Relaxed surfaces of Ca7Cu8NiO16 (Pmm2)

Miller indices refer to the conventional cell with roughly a = 7.5 Å, b = 7.6 Å, c = 6.7 Å. A slab's termination, or an adsorbate's site, needn't be the most stable one. Unless it was free, the lattice is the bulk crystal's, which may come from another functional.

A (101) slab (21 Ca, 24 Cu, 3 Ni and 48 O atoms, net moment 5.3 μB), relaxed in r2SCAN with the first 36 atoms held:
96
Lattice="7.4979 0 0 0 10.0165 0 0 0 29.7805" pbc="T T F"
O 1.961 2.108 12.182
O 5.537 2.11 12.18
O 1.731 7.324 12.43
O 5.767 7.323 12.43
Ni 3.749 3.104 13.382
O -0.001 0.751 13.53
Ca 0 3.24 13.546
Cu 5.583 5.746 13.593
Cu 1.911 5.751 13.594
Cu 1.905 0.852 13.662
Cu 5.59 0.856 13.662
O 0 5.572 13.673
Ca 0 8.34 13.657
O 3.748 6.209 13.829
Ca 3.749 8.453 13.793
O 3.748 1.178 14.018
O 2.181 4.015 14.478
O 5.317 4.011 14.481
O 1.901 9.395 14.931
O 5.597 9.395 14.931
O 0 2.929 15.861
Ca 3.749 5.193 15.904
Cu 1.915 2.818 16.017
Cu 5.586 2.819 16.022
O 0.001 7.763 16.019
Ca 0 0.343 16.096
Ca 0 5.321 16.06
Cu 1.908 7.873 16.146
Cu 5.593 7.874 16.142
Ca 3.749 0.484 16.266
O 3.75 2.964 16.516
O 3.75 8.162 16.529
O 1.961 6.183 17.102
O 5.537 6.185 17.1
O 1.731 1.383 17.35
O 5.767 1.382 17.351
O 5.666 3.484 7.712
Cu 5.514 1.867 8.585
Ca 3.928 4.443 8.644
O 7.479 6.978 8.647
Cu 1.879 1.812 8.7
O 3.73 6.996 8.721
Ca 0.014 9.334 8.724
O 0.035 1.659 8.816
Ca 7.397 4.178 8.795
Cu 1.842 6.834 8.762
Cu 5.623 6.934 8.751
O 3.632 2.264 8.979
Ni 3.934 8.852 9.252
O 5.388 0.133 9.55
O 2.186 9.759 9.488
O 1.918 5.204 9.917
O 5.586 5.303 10.093
Ca 3.735 1.205 10.971
O 0.02 8.985 10.999
O 7.492 3.738 11.142
Cu 1.881 8.708 11.081
Cu 5.675 8.789 11.149
Ca 7.468 1.322 11.154
Cu 1.922 3.758 11.157
Cu 5.572 3.799 11.242
Ca 7.493 6.242 11.181
Ca 3.767 6.35 11.296
O 3.787 8.818 11.348
O 3.734 4.073 11.64
Ni 3.717 7.177 18.288
O 7.495 4.847 18.454
Ca 0.032 7.361 18.477
Cu 5.577 9.838 18.519
Ca 0.029 2.406 18.56
Cu 1.908 4.924 18.553
Cu 5.591 4.985 18.629
O 0.003 9.679 18.628
Cu 1.919 9.829 18.557
O 3.751 0.251 18.7
Ca 3.787 2.514 18.758
O 3.737 5.239 18.917
O 5.279 8.085 19.23
O 2.209 8.055 19.407
O 1.891 3.443 19.795
O 5.596 3.66 20.077
Cu 5.57 7.056 20.792
O 7.463 7.059 20.776
O 0.005 2.032 20.867
Ca 0.12 4.488 20.95
Cu 1.948 6.91 20.94
Ca 3.737 9.37 20.95
Cu 1.903 1.92 21.017
Cu 5.607 1.969 21.051
O 3.745 2.221 21.133
Ca 0.019 9.528 21.077
Ca 3.624 4.563 21.213
O 3.835 6.97 21.398
O 1.919 0.293 21.745
O 5.589 0.284 21.654
O 1.77 5.465 21.996

A (001) slab (14 Ca, 16 Cu, 2 Ni and 32 O atoms, net moment 4 μB), relaxed in r2SCAN with the first 28 atoms held:
64
Lattice="7.4979 0 0 0 7.7145 0 0 0 27.914" pbc="T T F"
O 1.961 3.856 12.126
O 5.536 3.859 12.126
O -0.001 1.951 12.299
O 0.001 5.764 12.299
O 1.901 0 12.502
O 5.597 0 12.502
Cu 1.905 1.944 12.465
Cu 5.59 1.947 12.467
Cu 1.908 5.768 12.467
Cu 5.593 5.77 12.465
O 3.748 1.968 12.947
O 3.75 5.746 12.947
Ni 3.749 3.857 13.686
Ca 0 3.857 13.899
Ca 0 0 14.015
Ca 3.749 0 14.235
O 2.181 3.859 15.111
O 5.317 3.855 15.111
Cu 1.915 1.956 15.533
Cu 5.586 1.954 15.537
O 0 2.142 15.483
O 0 5.573 15.483
Cu 1.911 5.761 15.537
Cu 5.583 5.758 15.533
O 1.731 0.001 15.644
O 5.767 -0.001 15.644
O 3.75 1.751 16.01
O 3.748 5.964 16.01
Ca 0 3.857 7.88
Ca 3.749 0 8.144
O 1.915 3.857 8.982
O 5.583 3.857 8.982
Cu 1.872 1.931 9.188
Cu 5.626 1.931 9.188
O 0 2.056 9.162
O 0 5.659 9.162
Cu 1.871 5.783 9.188
Cu 5.626 5.783 9.188
O 1.879 0 9.296
O 5.619 0 9.296
O 3.749 1.789 9.481
O 3.749 5.925 9.481
Ca 3.749 3.857 10.525
Ca 0 0 10.703
Ca 0 3.857 10.841
Ca 3.749 0 11.086
Ca 3.749 3.857 16.81
Ca 0 0 17.144
Ca 0 3.857 17.407
Ca 3.749 0 17.571
O 2.073 3.86 18.492
O 5.424 3.854 18.492
O 1.812 0.002 18.848
O 0.001 1.899 18.753
O 7.497 5.815 18.753
O 5.686 7.713 18.848
Cu 1.911 1.938 18.923
Cu 5.59 1.936 18.922
Cu 1.908 5.779 18.922
Cu 5.587 5.776 18.923
O 3.75 1.967 19.409
O 3.748 5.748 19.409
Ni 3.749 3.857 19.553
Ca 0 0 20.073

A (201) slab (28 Ca, 32 Cu, 4 Ni and 64 O atoms, net moment 8.5 μB), relaxed in r2SCAN with the first 40 atoms held:
128
Lattice="7.4979 0 0 0 14.9257 0 0 0 28.267" pbc="T T F"
O 0 8.585 11.778
O 3.75 1.592 12.02
Ni 3.749 6.16 12.317
Ca 0 6.342 12.427
Ca 0 13.905 12.488
Ca 3.749 14.093 12.601
O 2.181 7.381 13.052
O 5.317 7.379 13.056
O -0.001 3.988 13.233
O 1.731 0.374 13.329
O 5.767 0.373 13.33
Cu 1.905 4.126 13.324
Cu 5.59 4.129 13.323
O 0.001 11.428 13.271
Cu 1.908 11.573 13.354
Cu 5.593 11.573 13.351
O 3.748 4.551 13.553
O 3.75 11.973 13.62
Ca 3.749 8.963 14.01
Ca 0 9.136 14.114
Ca 0 1.737 14.153
Ca 3.749 1.888 14.244
O 0 6.812 14.715
O 1.961 10.293 14.814
O 5.537 10.294 14.812
Cu 1.915 6.759 14.9
Cu 5.586 6.761 14.904
Cu 1.911 14.198 14.947
Cu 5.583 14.193 14.947
O 1.901 3.153 15.008
O 5.597 3.153 15.008
O 3.748 14.708 15.017
O 0 14.055 15.08
O 3.75 7.061 15.322
Ni 3.749 11.629 15.62
Ca 0 11.811 15.729
Ca 0 4.448 15.79
Ca 3.749 4.637 15.904
O 5.317 12.848 16.358
O 2.181 12.85 16.354
Ca 3.752 5.922 7.763
Ca 7.313 13.16 7.757
O 7.469 10.924 8.049
O 3.791 3.744 8.181
Cu 5.651 3.245 8.346
O 1.595 14.323 8.302
Cu 1.961 3.17 8.375
O 5.46 7.173 8.448
Cu 5.607 10.717 8.383
Cu 1.84 10.758 8.389
O 5.628 14.596 8.44
O 0.069 3.102 8.473
O 2.02 7.154 8.454
O 3.729 10.724 8.469
Ca 7.491 8.179 9.051
Ni 4 0.715 9.15
Ca 0.037 0.919 9.174
Ca 3.734 8.55 9.345
O 2.338 1.868 9.767
O 5.363 2.04 9.911
Cu 1.875 6.065 10.003
Cu 5.608 6.083 10.001
Cu 1.842 13.572 9.975
O 7.492 6.072 10.099
O 1.705 9.774 10.071
O 5.769 9.765 10.086
O 7.45 13.377 10.078
Cu 5.546 13.602 10.053
O 3.738 6.28 10.241
O 3.676 14.022 10.2
Ca 3.76 3.576 10.678
Ca 7.461 3.722 10.772
Ca 3.727 11.324 10.777
Ca 7.483 11.119 10.887
O 0.029 1.375 11.442
O 1.934 4.815 11.494
O 5.542 4.863 11.52
Cu 1.942 1.295 11.598
Cu 1.895 8.703 11.644
Cu 5.592 8.695 11.646
Cu 5.604 1.33 11.657
O 3.743 9.205 11.677
O 1.942 12.59 11.667
O 5.515 12.584 11.693
O 0.004 1.998 16.581
Cu 1.904 2.109 16.639
Cu 5.597 2.105 16.642
O 1.736 5.865 16.623
O 5.757 5.865 16.62
O 0.001 9.474 16.599
Cu 1.93 9.588 16.647
Cu 5.567 9.59 16.645
O 3.749 2.447 16.886
O 3.749 10.056 16.875
Ca 3.748 14.418 17.331
Ca 0.01 14.701 17.405
Ca 7.493 7.134 17.534
Ca 3.751 7.303 17.601
O 5.547 0.811 18.048
O 0.003 12.449 17.996
O 1.965 0.855 18.069
O 0.005 4.595 18.184
Cu 1.884 4.726 18.186
Cu 5.606 4.704 18.184
O 3.741 5.128 18.186
Cu 1.927 12.232 18.157
Cu 5.572 12.232 18.159
O 1.981 8.63 18.309
O 5.518 8.632 18.308
O 3.747 12.461 18.563
Ni 3.718 2.216 18.896
Ca -0.001 9.841 19.035
Ca 0 2.564 19.124
Ca 3.751 10.302 19.317
O 2.183 3.404 19.543
O 5.306 3.373 19.547
O 1.653 11.328 19.784
O 5.847 11.327 19.788
Cu 5.545 0.397 19.942
O 0.001 7.66 19.924
O 7.496 0.099 20.013
Cu 1.934 0.38 19.97
Cu 5.606 7.55 19.975
Cu 1.894 7.55 19.972
O 3.751 0.771 20.261
O 3.75 7.182 20.263
Ca 0 12.726 20.328
Ca 3.758 4.799 20.371
